Relaxed structures: Pm-3m NbO(100) on P-3m1 Ta2C(01-11)

5 cells of NbO(100) on 5 of Ta2C(01-11), with [011] along [1-213]; the film is strained by +3.6% and −5.0% in the plane and +0.6% along its normal. The learned potential PET-MAD placed the film on the substrate, for up to three pairs of terminations. DFT then relaxed up to 6 Å on each side of the interface, with the rest of the substrate held and the rest of the film rigid, and the same atoms of each slab alone.

The interface (25 C, 45 Nb, 45 O and 50 Ta atoms), relaxed in r2SCAN+rVV10:
165
Lattice="-1.5513 5.6192 0 -13.9618 -5.6192 0 0 0 35.84" pbc="T T F"
Ta -13.96 -4.558 6.705
C -13.961 -0.392 6.662
C -10.858 -0.392 6.662
C -7.756 -0.392 6.662
C -4.653 -0.392 6.662
C -1.55 -0.392 6.662
Ta -12.408 1.061 6.705
Ta -9.306 1.061 6.705
Ta -6.203 1.061 6.705
Ta -3.1 1.061 6.705
Ta -12.411 -1.879 6.964
Ta -9.308 -1.879 6.964
Ta -6.206 -1.879 6.964
Ta -4.654 3.74 6.964
Ta -1.552 3.74 6.964
Ta -13.962 -0.236 8.966
Ta -10.859 -0.236 8.966
Ta -7.757 -0.236 8.966
Ta -4.654 -0.236 8.966
Ta -1.551 -0.236 8.966
C -12.411 -1.758 9.083
C -9.308 -1.758 9.083
C -6.205 -1.758 9.083
C -4.654 3.861 9.083
C -1.551 3.861 9.083
Ta -13.963 -3.29 9.262
Ta -10.861 -3.29 9.262
Ta -9.309 2.329 9.262
Ta -6.207 2.329 9.262
Ta -3.104 2.329 9.262
Ta -12.411 -1.522 11.267
Ta -9.308 -1.522 11.267
Ta -6.205 -1.522 11.267
Ta -4.654 4.098 11.267
Ta -1.551 4.098 11.267
C -13.962 -3.05 11.455
C -10.859 -3.05 11.455
C -7.757 -3.05 11.455
C -6.205 2.57 11.455
C -3.103 2.57 11.455
Ta -12.411 -4.578 11.643
Ta -10.859 1.042 11.643
Ta -7.757 1.042 11.643
Ta -4.654 1.042 11.643
Ta -1.551 1.042 11.643
Ta -13.956 -2.842 13.635
Ta -10.868 -2.804 13.647
Ta -7.772 -2.769 13.637
Ta -6.207 2.841 13.6
Ta -3.082 2.796 13.613
C -12.397 -4.364 13.835
C -1.534 1.247 13.812
C -10.867 1.311 13.843
C -7.778 1.332 13.814
C -4.656 1.286 13.783
Ta -12.398 -0.257 14.002
Ta -9.32 -0.196 14.024
Ta -6.242 -0.196 13.992
Ta -3.111 -0.24 14.004
Ta -1.524 5.328 13.988
Ta -4.661 1.571 15.913
Ta -12.438 -4.244 16.029
Ta -1.522 1.35 15.973
Ta -10.931 1.52 16.043
Ta -7.778 1.634 15.993
Ta -4.697 -1.43 16.204
C -12.39 -0.092 16.174
C -9.312 0.102 16.211
C -6.21 0.124 16.171
Ta -3.051 3.938 16.235
C -1.52 5.417 16.181
Ta -13.867 -1.669 16.306
Ta -10.786 -1.54 16.32
Ta -7.744 -1.409 16.31
C -3.071 -0.053 16.406
Nb -12.417 -0.209 18.421
Nb -9.344 0.296 18.427
Nb -6.24 0.653 18.36
Nb -11.773 -3.009 18.487
O -13.69 -1.785 18.536
O -7.504 -0.965 18.516
Nb -3.494 1.48 18.491
Nb -7.34 3.227 18.503
Nb -1.576 5.154 18.454
O -11.269 1.406 18.551
Nb -0.812 2.131 18.618
Nb -4.517 4.241 18.559
Nb -8.851 -2.484 18.721
O -5.435 2.44 19.002
O -1.841 0.322 19.053
Nb -10.652 -1.322 20.596
O -12.477 -0.213 20.645
Nb -12.786 -4.72 20.661
O -11.696 -3.035 20.714
O -5.766 -1.983 20.737
Nb -4.692 -0.285 20.726
O -9.52 0.319 20.67
O -6.572 0.738 20.695
O -3.637 1.437 20.718
Nb -8.316 1.901 20.695
O -0.657 2.099 20.742
Nb -2.582 3.169 20.73
O -1.482 4.849 20.676
O -8.719 -2.49 20.764
O -4.417 4.222 20.752
Nb -11.684 -3.047 22.803
Nb -8.736 -2.511 22.822
Nb -5.792 -1.971 22.812
O -13.547 -1.924 22.773
O -7.647 -0.834 22.8
Nb -12.484 -0.231 22.8
Nb -9.508 0.3 22.802
O -1.756 0.316 22.784
Nb -6.539 0.835 22.809
O -11.375 1.432 22.753
Nb -3.617 1.431 22.796
Nb -0.686 2.015 22.809
O -5.478 2.541 22.796
Nb -4.411 4.25 22.818
Nb -1.436 4.835 22.79
Nb -12.771 -4.747 24.846
Nb -10.6 -1.376 24.846
Nb -4.705 -0.252 24.846
Nb -8.428 1.996 24.846
Nb -2.533 3.12 24.846
O -11.689 -3.059 24.923
O -8.741 -2.499 24.91
O -5.794 -1.935 24.923
O -12.464 -0.252 24.91
O -9.517 0.313 24.923
O -6.569 0.872 24.91
O -3.622 1.436 24.923
O -0.674 1.996 24.91
O -4.397 4.244 24.91
O -1.45 4.808 24.923
O -13.545 -1.938 26.931
O -7.65 -0.814 26.931
O -1.755 0.31 26.931
O -11.373 1.434 26.931
O -5.478 2.558 26.931
Nb -11.688 -3.062 27.099
Nb -8.728 -2.505 27.138
Nb -5.793 -1.938 27.099
Nb -12.451 -0.257 27.138
Nb -9.516 0.309 27.099
Nb -6.556 0.867 27.138
Nb -3.621 1.433 27.099
Nb -0.661 1.991 27.138
Nb -4.384 4.238 27.138
Nb -1.449 4.804 27.099
Nb -12.769 -4.742 29.018
Nb -10.597 -1.37 29.018
Nb -4.702 -0.246 29.018
Nb -8.425 2.001 29.018
Nb -2.53 3.125 29.018
O -8.734 -2.496 29.127
O -12.457 -0.249 29.127
O -6.562 0.875 29.127
O -0.667 1.999 29.127
O -4.39 4.247 29.127
O -11.683 -3.059 29.175
O -5.788 -1.935 29.175
O -9.512 0.313 29.175
O -3.617 1.437 29.175
O -1.445 4.808 29.175

The strained slab of Pm-3m NbO(100) alone (45 Nb and 45 O atoms), relaxed in r2SCAN+rVV10:
90
Lattice="-1.5513 5.6192 0 -13.9618 -5.6192 0 0 0 25.6" pbc="T T F"
O -13.497 -1.962 6.968
O -7.65 -0.86 6.967
O -1.745 0.329 7.476
O -11.351 1.399 7.501
O -5.442 2.469 7.477
Nb -11.698 -3.056 7.817
Nb -5.844 -1.948 7.791
Nb -9.45 0.235 7.816
Nb -1.342 4.745 7.791
Nb -14.524 -3.538 7.916
Nb -8.647 -2.447 7.943
Nb -12.501 -0.374 7.943
Nb -6.624 0.716 7.915
Nb -3.593 1.4 7.866
Nb -4.369 4.209 7.973
Nb -12.748 -4.774 9.791
Nb -10.574 -1.41 9.831
Nb -4.732 -0.275 9.823
Nb -8.401 1.953 9.791
Nb -2.454 3.073 9.823
O -5.659 -2.044 9.942
O -3.593 1.399 9.937
O -4.369 4.209 9.947
O -1.527 4.842 9.942
O -11.558 -3.157 9.953
O -8.738 -2.567 9.973
O -12.41 -0.255 9.973
O -9.59 0.335 9.952
O -6.519 0.869 9.959
O -0.667 1.929 9.959
O -13.525 -1.973 11.94
O -7.621 -0.849 11.94
Nb -5.768 -1.978 12.047
O -1.735 0.272 11.98
O -11.349 1.399 12.014
O -5.449 2.526 11.98
Nb -1.417 4.776 12.047
Nb -11.666 -3.103 12.05
Nb -8.714 -2.535 12.099
Nb -12.433 -0.286 12.099
Nb -9.48 0.281 12.05
Nb -6.531 0.835 12.1
Nb -3.592 1.398 12.054
Nb -0.654 1.963 12.1
Nb -4.368 4.209 12.117
Nb -12.744 -4.782 14.099
Nb -10.573 -1.411 14.099
Nb -4.678 -0.287 14.099
Nb -8.401 1.961 14.099
Nb -2.506 3.085 14.099
O -11.662 -3.094 14.176
O -8.714 -2.534 14.163
O -5.767 -1.97 14.176
O -12.437 -0.287 14.163
O -9.49 0.278 14.176
O -6.542 0.837 14.163
O -3.595 1.401 14.176
O -0.647 1.961 14.163
O -4.37 4.209 14.163
O -1.423 4.773 14.176
O -13.518 -1.972 16.184
O -7.623 -0.849 16.184
O -1.728 0.275 16.184
O -11.347 1.399 16.184
O -5.452 2.523 16.184
Nb -11.661 -3.097 16.352
Nb -8.701 -2.54 16.391
Nb -5.766 -1.974 16.352
Nb -12.424 -0.292 16.391
Nb -9.489 0.274 16.352
Nb -6.529 0.832 16.391
Nb -3.594 1.398 16.352
Nb -0.634 1.956 16.391
Nb -4.357 4.203 16.391
Nb -1.422 4.769 16.352
Nb -12.742 -4.777 18.271
Nb -10.57 -1.405 18.271
Nb -4.675 -0.281 18.271
Nb -8.398 1.966 18.271
Nb -2.504 3.09 18.271
O -11.657 -3.094 18.428
O -8.707 -2.531 18.38
O -5.761 -1.97 18.428
O -12.43 -0.284 18.38
O -9.485 0.278 18.428
O -6.535 0.84 18.38
O -3.59 1.402 18.428
O -0.64 1.964 18.38
O -4.364 4.212 18.38
O -1.418 4.773 18.428
